Relaxed structures: P-6m2 WC(10-10) on P42/mnm SnO2(110)

5 cells of WC(10-10) on 2 of SnO2(110), with [1-21-6] along [001]; the film is strained by +4.3% and +0.4% in the plane and −1.3% along its normal. The learned potential PET-MAD placed the film on the substrate, for up to three pairs of terminations. DFT then relaxed up to 6 Å on each side of the interface, with the rest of the substrate held and the rest of the film rigid, and the same atoms of each slab alone.

The interface (25 C, 48 O, 24 Sn and 25 W atoms), relaxed in r2SCAN+rVV10:
122
Lattice="6.4097 0 0 0 6.7203 0 0 0 44.8" pbc="T T F"
O 3.204 0 6.758
O 6.409 0 6.758
O 1.602 2.111 7.931
O 4.807 2.111 7.931
O 1.602 4.6 7.928
O 4.806 4.6 7.928
Sn 1.602 6.716 7.923
Sn 4.807 6.716 7.923
Sn 3.204 3.356 8.193
Sn 6.409 3.356 8.193
O 0.001 6.716 9.371
O 3.206 6.716 9.371
O -0.001 3.359 10.186
O 3.204 3.359 10.186
Sn 0 6.718 11.417
Sn 3.205 6.718 11.417
O 1.603 1.313 11.464
O 4.807 1.313 11.464
Sn 1.602 3.358 11.506
Sn 4.807 3.358 11.506
O 1.602 5.403 11.465
O 4.807 5.403 11.465
O 0 3.36 12.763
O 3.205 3.36 12.763
O 0 0 13.511
O 3.205 0 13.511
Sn 1.602 0 14.817
Sn 4.807 0 14.817
O 1.602 2.054 14.817
O 4.807 2.054 14.817
Sn 0 3.36 14.817
Sn 3.205 3.36 14.817
O 1.602 4.666 14.817
O 4.807 4.666 14.817
O 0 0 16.123
O 3.205 0 16.123
O 0 3.36 16.871
O 3.205 3.36 16.871
Sn 0 0 18.177
Sn 3.205 0 18.177
O 1.602 1.306 18.177
O 4.807 1.306 18.177
Sn 1.602 3.36 18.177
Sn 4.807 3.36 18.177
O 1.602 5.414 18.177
O 4.807 5.414 18.177
O 0 3.36 19.483
O 3.205 3.36 19.483
O 0 0 20.231
O 3.205 0 20.231
O 1.618 2.054 21.512
O 4.791 2.057 21.541
Sn 0.005 3.343 21.498
Sn 3.2 3.378 21.498
O 1.587 4.667 21.512
O 4.823 4.663 21.54
Sn 1.602 0 21.561
Sn 4.807 0 21.576
O 0.011 0.076 22.886
O 3.194 6.645 22.886
O 0.026 3.299 23.525
O 3.179 3.422 23.525
Sn 4.807 3.361 24.742
Sn 1.602 3.361 24.836
O 1.733 1.322 24.916
O 4.698 1.293 24.873
O 1.471 5.401 24.917
O 4.917 5.429 24.873
Sn 0.007 0.157 24.993
Sn 3.198 6.565 24.994
O 6.344 3.089 26.052
O 3.27 3.633 26.052
C 0.286 0.594 27.367
C 2.919 6.13 27.367
C 4.145 1.97 27.692
C 5.47 4.753 27.692
C 1.602 3.362 27.86
W 6.075 2.684 28.114
W 3.54 4.04 28.114
W 4.807 0.002 28.207
W 2.244 1.315 28.166
W 0.961 5.409 28.166
C 0.941 2.01 29.843
C 4.807 3.362 29.844
C 2.264 4.713 29.843
C 3.519 0.673 29.866
C 6.095 6.05 29.866
W 1.602 0.002 30.664
W 5.451 1.342 30.675
W 2.889 2.696 30.663
W 0.315 4.027 30.663
W 4.163 5.382 30.675
C 0.322 0.674 32.332
C 4.167 2.018 32.332
C 1.603 3.362 32.332
C 5.449 4.706 32.332
C 2.885 6.05 32.332
W 4.806 0.001 33.154
W 2.242 1.345 33.154
W 6.088 2.689 33.154
W 3.524 4.034 33.154
W 0.96 5.378 33.154
C 3.523 0.675 34.808
C 0.959 2.019 34.808
C 4.805 3.363 34.808
C 2.241 4.707 34.808
C 6.087 6.051 34.808
W 1.601 0.004 35.655
W 5.447 1.348 35.655
W 2.883 2.692 35.655
W 0.319 4.036 35.655
W 4.165 5.38 35.655
C 0.319 0.676 37.355
C 4.164 2.02 37.355
C 1.601 3.364 37.355
C 5.446 4.708 37.355
C 2.882 6.052 37.355
W 4.806 0.002 38.029
W 2.242 1.346 38.029
W 6.088 2.69 38.029
W 3.524 4.034 38.029
W 0.96 5.378 38.029

The strained slab of P-6m2 WC(10-10) alone (25 C and 25 W atoms), relaxed in r2SCAN+rVV10:
50
Lattice="6.4097 0 0 0 6.7203 0 0 0 24" pbc="T T F"
C 0.318 0.68 6.778
C 4.163 2.024 6.778
C 1.599 3.368 6.778
C 5.445 4.712 6.778
C 2.881 6.056 6.778
W 4.804 0.008 7.349
W 2.24 1.352 7.349
W 6.086 2.696 7.349
W 3.522 4.04 7.349
W 0.958 5.384 7.349
C 3.522 0.679 9.05
C 0.958 2.023 9.05
C 4.804 3.367 9.05
C 2.24 4.712 9.05
C 6.086 6.056 9.05
W 1.599 0.008 9.86
W 5.445 1.352 9.86
W 2.881 2.696 9.86
W 0.317 4.04 9.86
W 4.163 5.384 9.86
C 0.318 0.68 11.526
C 4.164 2.024 11.526
C 1.6 3.368 11.526
C 5.446 4.712 11.526
C 2.882 6.056 11.526
W 4.802 0.007 12.348
W 2.238 1.351 12.348
W 6.084 2.696 12.348
W 3.52 4.04 12.348
W 0.956 5.384 12.348
C 3.519 0.681 14.003
C 0.955 2.025 14.003
C 4.801 3.369 14.003
C 2.237 4.713 14.003
C 6.083 6.058 14.003
W 1.597 0.01 14.85
W 5.443 1.354 14.85
W 2.879 2.698 14.85
W 0.315 4.042 14.85
W 4.161 5.386 14.85
C 0.315 0.682 16.55
C 4.161 2.026 16.55
C 1.597 3.37 16.55
C 5.443 4.714 16.55
C 2.879 6.058 16.55
W 4.802 0.008 17.224
W 2.238 1.352 17.224
W 6.084 2.696 17.224
W 3.52 4.04 17.224
W 0.956 5.384 17.224
